Relaxed structures from a DFT study of Bi on Si's site next to interstitial H in Si (Fd-3m)

They can include metastable forms and reference structures, such as a clean host or a free molecule. Learned potentials proposed many of the starting structures, and made any amorphous part.

A periodic cell (BiHSi255), relaxed in HSE06:
257
Lattice="-10.8781 10.8781 10.8781 10.8781 -10.8781 10.8781 10.8781 10.8781 -10.8781" pbc="T T T"
Si 9.517 9.516 -9.517
Si 10.876 8.157 -8.158
Si 8.159 10.861 -8.142
Si 9.517 6.799 -6.797
Si 6.798 9.508 -6.788
Si 12.235 9.519 -6.799
Si 9.517 12.237 -6.797
Si 5.439 5.438 -5.438
Si 8.158 8.153 -5.434
Si 13.589 8.156 -5.437
Si 5.44 10.877 -5.437
Si 4.079 4.079 -4.08
Si 9.517 4.078 -4.08
Si 6.798 6.798 -4.078
Si 12.23 6.794 -4.075
Si 4.082 9.52 -4.077
Si 9.517 9.516 -4.08
Si 6.798 12.238 -4.079
Si 4.087 14.966 -4.078
Si 5.438 2.722 -2.721
Si 2.719 5.439 -2.719
Si 8.159 5.442 -2.723
Si 13.59 5.438 -2.718
H 16.313 5.434 -2.716
Si 5.439 8.158 -2.719
Si 10.876 8.16 -2.718
Si 2.725 10.882 -2.717
Si 8.156 10.874 -2.724
Si 5.44 13.6 -2.72
Si 2.721 16.319 -2.72
Si 4.076 1.363 -1.364
Si 9.515 1.361 -1.362
Si 20.395 1.356 -1.355
Si 6.797 4.088 -1.368
Si 12.231 4.08 -1.36
Si 4.079 6.799 -1.36
Si 9.517 6.799 -1.359
Si 6.798 9.517 -1.36
Si 12.233 9.518 -1.355
Si 4.083 12.241 -1.358
Si 9.515 12.231 -1.366
Si 1.362 14.962 -1.358
Si 17.688 4.029 -1.31
Si 14.906 6.811 -1.31
Si 1.383 9.524 -1.338
Si 10.881 0.004 -0.005
Si 16.317 -0.004 0.003
Si 2.717 2.72 -0.001
Si 8.157 2.734 -0.014
Si 13.6 2.722 -0.003
Si 19.037 2.679 0.041
Si 0.003 5.438 0.005
Si 5.438 5.441 -0.002
Si 10.874 5.44 0.003
Si 16.315 5.438 0.007
Si 2.731 8.155 0.013
Si 8.157 8.158 0.001
Si 13.556 8.16 0.041
Si 0.001 10.88 0.005
Si 5.438 10.875 -0.001
Si 10.874 10.879 -0.001
Si 2.719 13.598 0.001
Si 8.154 13.584 -0.012
Si 2.705 19.033 -0.012
Si 0 21.753 -0.001
Si 6.795 1.383 1.337
Si 17.675 1.333 1.386
Si 1.355 1.361 1.358
Si 12.24 1.363 1.357
Si -1.361 4.074 1.364
Si 4.076 4.084 1.357
Si 9.515 4.082 1.359
Si 14.957 4.08 1.366
Si 1.361 6.797 1.365
Si 6.798 6.799 1.36
Si 12.21 6.797 1.386
Si -1.36 9.519 1.362
Si 4.085 9.516 1.366
Si 9.516 9.518 1.361
Si 1.36 12.239 1.364
Si 6.796 12.233 1.358
Si -1.363 14.964 1.366
Si 4.079 14.958 1.361
Si 1.354 17.675 1.358
Si 16.318 -2.721 2.72
Si 2.714 0.002 2.717
Si 8.171 0.039 2.681
Si 13.602 0.004 2.716
Si 0 2.721 2.723
Si 5.436 2.726 2.715
Si 10.881 2.725 2.716
Si 16.317 2.716 2.723
Si -2.719 5.437 2.721
Si 2.72 5.439 2.723
Si 8.156 5.44 2.72
Si 13.594 5.44 2.723
Si -0.001 8.157 2.721
Si 5.442 8.157 2.724
Si 10.861 8.16 2.736
Si -2.721 10.878 2.721
Si 2.72 10.875 2.719
Si 8.157 10.877 2.72
Si -0.004 13.599 2.719
Si 5.437 13.592 2.716
Si -2.722 16.321 2.724
Si 2.713 16.316 2.716
Si 6.717 -1.249 3.969
Si 4.069 -4.067 4.066
Si 12.25 -1.358 4.077
Si 4.057 1.384 4.073
Si 9.52 1.372 4.077
Si 14.959 1.361 4.082
Si -4.079 4.078 4.08
Si 1.353 4.086 4.082
Si 6.796 4.082 4.078
Si 12.238 4.082 4.082
Si -1.363 6.799 4.08
Si 4.079 6.799 4.081
Si 9.507 6.799 4.09
Si -4.08 9.516 4.08
Si 1.358 9.516 4.08
Si 6.798 9.518 4.081
Si 12.236 9.518 4.081
Si -1.362 12.237 4.079
Si 4.073 12.234 4.08
Si 9.518 12.236 4.079
Si -4.08 14.958 4.081
Si 1.355 14.952 4.08
Si 13.605 -2.719 5.438
Si -0.002 0 5.44
Si 5.414 0.035 5.43
Si 10.916 0.039 5.426
Si -2.72 2.719 5.44
Si 2.705 2.731 5.442
Si 8.159 2.727 5.438
Si 13.611 2.734 5.44
Si -5.437 5.442 5.438
Si -0.005 5.443 5.441
Si 5.438 5.44 5.44
Si 10.877 5.44 5.441
Si -2.726 8.153 5.439
Si 2.718 8.158 5.439
Si 8.152 8.159 5.444
Si -5.436 10.874 5.441
Si -0.017 10.861 5.438
Si 5.436 10.876 5.438
Si -2.721 13.597 5.439
Si 2.678 13.557 5.438
Si 8.156 13.589 5.441
Si 5.363 16.242 5.384
Si -0.002 16.315 5.438
Bi 8.011 -2.866 5.586
Si 12.243 -4.076 6.795
Si 4.069 -1.347 6.787
Si 1.354 1.362 6.8
Si 6.801 1.365 6.795
Si 12.26 1.383 6.802
Si -1.362 4.08 6.799
Si 4.079 4.079 6.798
Si 9.519 4.082 6.801
Si -4.081 6.798 6.799
Si 1.359 6.798 6.799
Si 6.797 6.798 6.8
Si 12.237 6.799 6.799
Si -6.799 9.517 6.799
Si -1.371 9.508 6.799
Si 4.077 9.518 6.798
Si 9.515 9.518 6.798
Si -4.081 12.238 6.798
Si 1.332 12.211 6.8
Si 6.794 12.231 6.803
Si 4.029 14.907 6.787
Si 9.628 -1.249 6.88
Si 6.324 -4.553 7.273
Si 8.213 -5.514 8.234
Si 5.363 -2.665 8.234
Si 10.912 -2.711 8.183
Si 2.713 0.003 8.16
Si 8.166 0.035 8.183
Si -0.004 2.72 8.158
Si 5.438 2.72 8.159
Si 10.881 2.726 8.161
Si -2.721 5.438 8.158
Si 2.721 5.439 8.157
Si 8.157 5.44 8.159
Si -5.44 8.158 8.158
Si -0.001 8.157 8.157
Si 5.441 8.16 8.155
Si 10.873 8.157 8.154
Si -8.159 10.874 8.158
Si -2.722 10.877 8.157
Si 2.716 10.874 8.158
Si 8.159 10.876 8.161
Si -0.004 13.595 8.158
Si 5.437 13.591 8.16
Si 12.236 -6.798 9.518
Si 9.531 -4.067 9.528
Si 6.81 -1.347 9.528
Si 4.079 1.358 9.517
Si 9.524 1.384 9.54
Si -4.079 4.079 9.518
Si 1.362 4.077 9.514
Si 6.799 4.079 9.518
Si -6.799 6.799 9.518
Si -1.359 6.796 9.515
Si 4.087 6.798 9.51
Si 9.516 6.799 9.518
Si -4.082 9.52 9.515
Si 1.36 9.515 9.516
Si 6.799 9.518 9.519
Si 12.231 9.516 9.512
Si 4.079 12.232 9.518
Si 8.156 -2.722 10.886
Si 5.437 0.003 10.883
Si 2.719 2.718 10.877
Si 8.154 2.731 10.891
Si -5.44 5.439 10.878
Si 0.003 5.436 10.871
Si 5.44 5.439 10.876
Si 10.874 5.439 10.877
Si -2.719 8.159 10.87
Si 2.733 8.158 10.864
Si 8.158 8.158 10.879
Si -5.442 10.882 10.871
Si 6.794 -4.084 12.245
Si 4.073 -1.36 12.242
Si 1.36 1.356 12.236
Si 6.796 1.362 12.243
Si -1.354 4.058 12.214
Si 4.083 4.077 12.235
Si -4.077 6.802 12.232
Si 1.382 6.795 12.215
Si 6.798 6.798 12.238
Si -6.821 9.524 12.214
Si -1.358 9.52 12.225
Si 4.081 9.515 12.237
Si 5.436 -2.718 13.599
Si 2.72 0.001 13.601
Si 0.002 2.714 13.595
Si 5.438 2.72 13.601
Si -2.712 5.414 13.563
Si 2.725 5.436 13.593
Si -5.464 8.167 13.563
Si 0.038 8.171 13.559
Si -1.25 6.718 14.847
Si -4.068 4.07 14.944
Si 4.078 -4.079 14.958
Si 4.085 1.353 14.96
Si 1.383 4.058 14.951
Si 4.082 6.796 14.956
Si 2.718 -2.72 16.318
Si -0.001 -0.001 16.318
Si 2.731 2.706 16.321
Si 0.034 5.414 16.309
Si 1.361 1.355 17.679
Si -1.347 4.07 17.665
Si 0.003 2.714 19.038

A periodic cell (BiHSi255), relaxed in DD-r2SCAN (8.5% exact exchange):
257
Lattice="-10.8755 10.8755 10.8755 10.8755 -10.8755 10.8755 10.8755 10.8755 -10.8755" pbc="T T T"
Si 9.516 9.514 -9.515
Si 10.874 8.156 -8.156
Si 8.157 10.859 -8.14
Si 9.515 6.798 -6.795
Si 6.797 9.506 -6.787
Si 5.438 5.437 -5.437
Si 8.157 8.152 -5.433
Si 13.587 8.155 -5.436
Si 5.439 10.875 -5.436
Si 4.078 4.079 -4.079
Si 9.515 4.077 -4.079
Si 6.797 6.796 -4.077
Si 12.228 6.793 -4.074
Si 4.081 9.518 -4.076
Si 9.515 9.514 -4.079
Si 6.797 12.235 -4.078
Si 4.087 14.963 -4.077
Si 5.438 2.721 -2.721
Si 2.719 5.438 -2.719
Si 8.158 5.441 -2.722
Si 13.586 5.436 -2.717
Si 5.438 8.156 -2.718
Si 10.874 8.158 -2.717
Si 2.725 10.88 -2.716
Si 8.155 10.871 -2.723
Si 5.439 13.597 -2.719
Si 2.721 16.315 -2.719
Si 4.076 1.363 -1.364
Si 9.513 1.36 -1.362
Si 20.391 1.355 -1.354
Si 6.796 4.087 -1.368
Si 12.228 4.079 -1.36
Si 4.078 6.798 -1.36
Si 9.515 6.798 -1.358
Si 6.797 9.515 -1.36
Si 12.23 9.516 -1.354
Si 4.082 12.238 -1.357
Si 9.513 12.229 -1.366
Si 1.362 14.958 -1.357
Si 17.685 4.027 -1.308
Si 14.902 6.81 -1.308
Si 1.384 9.522 -1.338
Si 10.879 0.004 -0.005
Si 16.314 -0.004 0.003
Si 2.717 2.72 -0.001
Si 8.156 2.734 -0.015
Si 13.597 2.722 -0.003
Si 19.034 2.678 0.041
Si 0.004 5.437 0.006
Si 5.438 5.44 -0.002
Si 10.871 5.438 0.003
Si 16.311 5.436 0.008
Si 2.731 8.153 0.013
Si 8.156 8.157 0.001
Si 13.553 8.159 0.041
Si 0.002 10.878 0.005
Si 5.438 10.872 -0.001
Si 10.871 10.876 -0.001
Si 2.719 13.595 0.001
Si 8.153 13.581 -0.012
Si 2.705 19.029 -0.012
Si 0.001 21.747 -0.001
Si 6.794 1.383 1.336
Si 17.671 1.333 1.386
Si 1.355 1.361 1.358
Si 12.237 1.362 1.357
Si -1.36 4.073 1.364
Si 4.076 4.083 1.356
Si 9.513 4.081 1.359
Si 14.954 4.079 1.366
Si 1.362 6.796 1.365
Si 6.796 6.798 1.359
Si 12.208 6.796 1.386
Si -1.359 9.517 1.361
Si 4.085 9.514 1.366
Si 9.514 9.516 1.361
Si 1.361 12.236 1.363
Si 6.795 12.23 1.357
Si -1.362 14.961 1.366
Si 4.079 14.955 1.361
Si 1.354 17.671 1.357
Si 16.314 -2.72 2.719
Si 2.713 0.002 2.717
Si 8.168 0.039 2.68
Si 13.6 0.004 2.715
Si 0.001 2.72 2.723
Si 5.435 2.726 2.715
Si 10.879 2.724 2.715
Si 16.314 2.716 2.723
Si -2.718 5.436 2.72
Si 2.719 5.438 2.722
Si 8.155 5.439 2.719
Si 13.591 5.439 2.723
Si -0.001 8.156 2.72
Si 5.442 8.155 2.723
Si 10.859 8.158 2.735
Si -2.72 10.875 2.72
Si 2.72 10.872 2.718
Si 8.155 10.875 2.719
Si -0.004 13.596 2.718
Si 5.436 13.589 2.715
Si -2.721 16.318 2.723
Si 2.713 16.312 2.715
Si 6.712 -1.246 3.965
Si 4.069 -4.067 4.065
Si 1.357 -1.359 4.078
Si 12.247 -1.357 4.076
Si -1.36 1.358 4.08
Si 4.056 1.384 4.072
Si 9.518 1.372 4.076
Si 14.956 1.36 4.081
Si -4.078 4.077 4.079
Si 1.353 4.085 4.081
Si 6.794 4.082 4.077
Si 12.235 4.081 4.081
Si -1.362 6.798 4.079
Si 4.079 6.798 4.08
Si 9.506 6.797 4.088
Si -4.078 9.514 4.079
Si 1.358 9.514 4.078
Si 6.797 9.516 4.08
Si -1.362 12.234 4.078
Si 4.073 12.231 4.078
Si 1.355 14.949 4.078
Si -4.078 14.955 4.08
Si 13.602 -2.718 5.437
Si -0.001 0 5.439
Si 5.412 0.036 5.429
Si 10.914 0.039 5.426
Si -2.719 2.719 5.438
Si 2.705 2.731 5.441
Si 8.157 2.727 5.437
Si 13.609 2.733 5.438
Si -5.435 5.441 5.436
Si -0.005 5.442 5.439
Si 5.437 5.439 5.439
Si 10.875 5.439 5.439
Si -2.724 8.152 5.437
Si 2.718 8.156 5.438
Si 8.151 8.157 5.443
Si -5.434 10.871 5.439
Si -0.017 10.859 5.437
Si 5.436 10.874 5.436
Si -2.72 13.594 5.438
Si 2.678 13.554 5.436
Si 8.154 13.587 5.44
Si 5.361 16.237 5.383
Si -0.002 16.312 5.436
Bi 8.015 -2.86 5.579
Si 12.24 -4.075 6.794
Si 4.069 -1.346 6.786
Si 1.354 1.362 6.799
Si 6.8 1.365 6.794
Si 12.258 1.383 6.8
Si -1.361 4.079 6.797
Si 4.078 4.079 6.797
Si 9.517 4.082 6.8
Si -4.08 6.796 6.797
Si 1.359 6.797 6.797
Si 6.796 6.797 6.798
Si 12.235 6.798 6.798
Si -6.797 9.515 6.797
Si -1.37 9.506 6.797
Si 4.077 9.516 6.796
Si 9.514 9.516 6.797
Si -4.079 12.235 6.797
Si 1.333 12.209 6.798
Si 6.793 12.228 6.801
Si 4.027 14.903 6.785
Si 9.629 -1.246 6.882
Si 6.337 -4.539 7.257
H 5.451 -5.424 8.143
Si 8.211 -5.513 8.232
Si 5.361 -2.664 8.232
Si 10.911 -2.711 8.182
Si 2.713 0.004 8.158
Si 8.164 0.036 8.182
Si -0.004 2.72 8.156
Si 5.437 2.719 8.157
Si 10.88 2.726 8.159
Si -2.72 5.437 8.156
Si 2.721 5.438 8.155
Si 8.155 5.439 8.157
Si -5.439 8.156 8.156
Si -0.001 8.155 8.155
Si 5.441 8.158 8.153
Si 10.871 8.155 8.152
Si -8.156 10.872 8.156
Si -2.721 10.875 8.155
Si 2.715 10.872 8.156
Si 8.158 10.874 8.158
Si -0.004 13.591 8.156
Si 5.436 13.587 8.158
Si 12.233 -6.796 9.515
Si 9.529 -4.067 9.525
Si 6.808 -1.346 9.525
Si 4.079 1.358 9.515
Si 9.522 1.384 9.538
Si -4.078 4.079 9.516
Si 1.362 4.076 9.512
Si 6.798 4.079 9.516
Si -6.797 6.798 9.516
Si -1.358 6.795 9.513
Si 4.087 6.796 9.507
Si 9.514 6.798 9.515
Si -4.081 9.518 9.513
Si 1.36 9.513 9.514
Si 6.798 9.516 9.517
Si 12.228 9.514 9.509
Si 4.078 12.229 9.516
Si 8.154 -2.721 10.883
Si 5.436 0.004 10.881
Si 2.719 2.718 10.875
Si 8.153 2.731 10.889
Si -5.438 5.438 10.875
Si 0.004 5.435 10.869
Si 5.439 5.438 10.873
Si 10.872 5.438 10.875
Si -2.718 8.158 10.867
Si 2.733 8.156 10.861
Si 8.156 8.156 10.876
Si -5.441 10.88 10.869
Si 6.793 -4.082 12.242
Si 4.073 -1.359 12.239
Si 1.361 1.356 12.233
Si 6.795 1.362 12.24
Si -1.354 4.057 12.21
Si 4.082 4.076 12.232
Si -4.075 6.801 12.229
Si 1.383 6.794 12.211
Si 6.797 6.797 12.235
Si -6.819 9.522 12.21
Si -1.358 9.518 12.223
Si 4.08 9.513 12.234
Si 5.436 -2.717 13.596
Si 2.72 0.001 13.598
Si 0.002 2.714 13.592
Si 5.438 2.72 13.598
Si -2.711 5.413 13.559
Si 2.725 5.435 13.59
Si -5.463 8.165 13.559
Si 0.039 8.169 13.555
Si -1.247 6.713 14.84
Si -4.067 4.069 14.94
Si 1.384 4.057 14.948
Si 4.077 -4.077 14.954
Si 1.358 -1.359 14.956
Si -1.359 1.358 14.953
Si 4.085 1.353 14.956
Si 4.081 6.795 14.952
Si 2.718 -2.719 16.314
Si -0.001 -0.001 16.314
Si 2.731 2.706 16.316
Si 0.035 5.413 16.305
Si 1.362 1.354 17.674
Si -1.346 4.069 17.661
Si 0.004 2.713 19.033

A periodic cell (BiHSi255), relaxed in r2SCAN:
257
Lattice="-10.8885 10.8885 10.8885 10.8885 -10.8885 10.8885 10.8885 10.8885 -10.8885" pbc="T T T"
Si 9.526 9.526 -9.526
Si 10.887 8.165 -8.166
Si 8.167 10.872 -8.15
Si 9.526 6.806 -6.803
Si 6.805 9.517 -6.795
Si 5.444 5.444 -5.443
Si 8.166 8.161 -5.439
Si 13.602 8.164 -5.442
Si 5.445 10.888 -5.442
Si 4.083 4.084 -4.084
Si 9.526 4.082 -4.084
Si 6.804 6.804 -4.082
Si 12.242 6.801 -4.079
Si 4.086 9.529 -4.08
Si 9.526 9.525 -4.083
Si 6.805 12.25 -4.083
Si 4.091 14.981 -4.082
Si 5.444 2.724 -2.724
Si 2.722 5.444 -2.722
Si 8.167 5.448 -2.726
Si 13.601 5.443 -2.72
Si 5.444 8.165 -2.721
Si 10.886 8.168 -2.72
Si 2.728 10.893 -2.719
Si 8.164 10.884 -2.726
Si 5.445 13.613 -2.722
Si 2.723 16.335 -2.722
Si 4.08 1.364 -1.365
Si 9.523 1.362 -1.363
Si 20.415 1.357 -1.356
Si 6.804 4.092 -1.37
Si 12.242 4.083 -1.361
Si 4.083 6.806 -1.361
Si 9.526 6.806 -1.36
Si 6.805 9.526 -1.362
Si 12.244 9.527 -1.356
Si 9.524 12.243 -1.368
Si 4.087 12.253 -1.359
Si 1.363 14.976 -1.359
Si 17.705 4.032 -1.309
Si 14.919 6.817 -1.309
Si 1.385 9.534 -1.339
Si 10.891 0.004 -0.005
Si 16.332 -0.004 0.004
Si 2.72 2.723 0
Si 8.165 2.737 -0.015
Si 13.612 2.725 -0.002
Si 19.056 2.681 0.041
Si 0.003 5.443 0.006
Si 5.444 5.446 -0.002
Si 10.884 5.445 0.004
Si 16.33 5.443 0.009
Si 2.734 8.163 0.014
Si 8.165 8.166 0.001
Si 13.569 8.168 0.041
Si 0.001 10.891 0.005
Si 5.444 10.885 -0.001
Si 10.884 10.89 -0.001
Si 2.722 13.611 0.001
Si 8.162 13.597 -0.012
Si 2.708 19.052 -0.012
Si 0 21.773 -0.001
Si 6.801 1.385 1.337
Si 17.692 1.335 1.388
Si 1.356 1.363 1.36
Si 12.251 1.364 1.359
Si -1.362 4.078 1.366
Si 4.08 4.088 1.358
Si 9.523 4.086 1.36
Si 14.971 4.083 1.368
Si 1.363 6.804 1.367
Si 6.804 6.806 1.361
Si 12.222 6.804 1.388
Si -1.362 9.528 1.363
Si 4.089 9.525 1.368
Si 9.525 9.527 1.363
Si 6.803 12.244 1.359
Si 1.362 12.251 1.365
Si -1.364 14.979 1.368
Si 4.083 14.972 1.362
Si 1.355 17.692 1.359
Si 16.333 -2.723 2.723
Si 2.716 0.002 2.72
Si 8.177 0.039 2.683
Si 13.615 0.004 2.719
Si 0 2.724 2.726
Si 5.441 2.729 2.718
Si 10.891 2.727 2.719
Si 16.332 2.719 2.726
Si -2.722 5.443 2.724
Si 2.722 5.445 2.726
Si 8.164 5.446 2.723
Si 13.606 5.445 2.726
Si -0.001 8.165 2.723
Si 5.448 8.165 2.727
Si 10.871 8.168 2.739
Si -2.724 10.888 2.723
Si 2.723 10.885 2.721
Si 8.164 10.888 2.723
Si -0.005 13.612 2.721
Si 5.442 13.605 2.718
Si -2.724 16.337 2.727
Si 2.715 16.332 2.718
Si 6.717 -1.246 3.968
Si 1.358 -1.361 4.083
Si 12.261 -1.359 4.081
Si -1.362 1.36 4.085
Si 4.06 1.386 4.077
Si 9.528 1.373 4.081
Si 14.973 1.362 4.087
Si -4.083 4.082 4.084
Si 1.354 4.091 4.086
Si 6.802 4.087 4.082
Si 12.249 4.086 4.086
Si -1.364 6.806 4.084
Si 4.083 6.806 4.085
Si 9.516 6.806 4.094
Si -4.084 9.525 4.084
Si 1.359 9.526 4.083
Si 6.805 9.527 4.086
Si 12.247 9.527 4.085
Si -1.364 12.248 4.083
Si 4.077 12.245 4.084
Si 9.527 12.248 4.083
Si -4.084 14.973 4.085
Si 1.356 14.967 4.083
Si 13.618 -2.721 5.444
Si -0.002 0 5.446
Si 5.417 0.036 5.436
Si 10.927 0.039 5.433
Si -2.723 2.722 5.445
Si 2.708 2.735 5.448
Si 8.166 2.73 5.444
Si 13.624 2.737 5.445
Si -5.442 5.448 5.443
Si -0.005 5.449 5.446
Si 5.443 5.445 5.445
Si 10.887 5.446 5.446
Si -2.728 8.161 5.444
Si 2.721 8.166 5.444
Si 8.16 8.167 5.45
Si -5.441 10.884 5.446
Si -0.017 10.872 5.443
Si 5.442 10.887 5.443
Si -2.724 13.61 5.444
Si 2.68 13.57 5.442
Si 8.163 13.604 5.447
Si -0.002 16.331 5.443
Si 5.367 16.256 5.389
Bi 8.023 -2.865 5.587
Si 12.255 -4.08 6.802
Si 4.073 -1.347 6.795
Si 1.355 1.364 6.807
Si 6.808 1.367 6.802
Si 12.272 1.385 6.809
Si -1.364 4.084 6.805
Si 4.082 4.084 6.805
Si 9.528 4.087 6.808
Si -4.085 6.804 6.806
Si 1.36 6.805 6.805
Si 6.803 6.805 6.806
Si 12.249 6.806 6.806
Si -6.805 9.526 6.805
Si -1.372 9.517 6.805
Si 4.081 9.527 6.805
Si 9.524 9.527 6.805
Si -4.084 12.25 6.805
Si 1.334 12.223 6.807
Si 6.8 12.243 6.81
Si 4.031 14.92 6.793
Si 9.642 -1.246 6.893
Si 6.346 -4.541 7.264
Si 8.221 -5.521 8.243
H 5.458 -5.429 8.152
Si 5.367 -2.666 8.243
Si 10.924 -2.714 8.193
Si 2.715 0.004 8.168
Si 8.173 0.036 8.193
Si -0.005 2.723 8.166
Si 5.443 2.723 8.167
Si 10.892 2.729 8.169
Si -2.724 5.444 8.166
Si 2.723 5.445 8.165
Si 8.164 5.445 8.167
Si -5.446 8.165 8.166
Si -0.002 8.165 8.165
Si 5.447 8.168 8.163
Si 10.883 8.165 8.162
Si -8.166 10.885 8.166
Si -2.725 10.888 8.165
Si 2.718 10.885 8.166
Si 8.167 10.887 8.168
Si -0.005 13.607 8.166
Si 5.441 13.602 8.168
Si 12.248 -6.804 9.527
Si 9.54 -4.072 9.537
Si 6.815 -1.347 9.537
Si 4.083 1.36 9.527
Si 9.533 1.386 9.55
Si -4.084 4.084 9.527
Si 1.363 4.081 9.523
Si 6.805 4.084 9.527
Si -6.806 6.806 9.527
Si -1.36 6.803 9.524
Si 4.091 6.805 9.519
Si 9.525 6.806 9.527
Si -4.087 9.529 9.524
Si 1.361 9.524 9.525
Si 6.805 9.527 9.529
Si 12.242 9.525 9.52
Si 4.082 12.243 9.528
Si 8.163 -2.724 10.896
Si 5.442 0.004 10.895
Si 2.722 2.721 10.888
Si 8.162 2.735 10.902
Si -5.445 5.444 10.888
Si 0.003 5.442 10.882
Si 5.445 5.445 10.886
Si 10.884 5.445 10.888
Si -2.722 8.167 10.88
Si 2.736 8.166 10.874
Si 8.166 8.166 10.889
Si -5.448 10.893 10.882
Si 1.362 1.357 12.248
Si -1.356 4.061 12.225
Si 4.087 4.081 12.247
Si -4.081 6.809 12.244
Si 1.384 6.802 12.226
Si 6.805 6.805 12.249
Si -6.828 9.534 12.225
Si -1.36 9.529 12.237
Si 4.085 9.524 12.249
Si 6.8 -4.087 12.256
Si 4.077 -1.361 12.254
Si 6.803 1.364 12.255
Si 5.441 -2.72 13.612
Si 2.723 0.001 13.614
Si 0.001 2.717 13.609
Si 5.444 2.723 13.614
Si -2.715 5.418 13.575
Si 2.728 5.442 13.606
Si -5.471 8.175 13.575
Si 0.038 8.178 13.571
Si -1.247 6.718 14.857
Si 4.081 -4.082 14.972
Si 4.089 1.355 14.974
Si -4.073 4.074 14.958
Si 1.385 4.061 14.966
Si -6.816 6.816 14.958
Si 4.086 6.803 14.97
Si 2.721 -2.722 16.333
Si -0.001 -0.001 16.334
Si 2.734 2.709 16.336
Si 0.035 5.418 16.325
Si 1.363 1.356 17.695
Si -1.348 4.074 17.683
Si 0.003 2.716 19.056
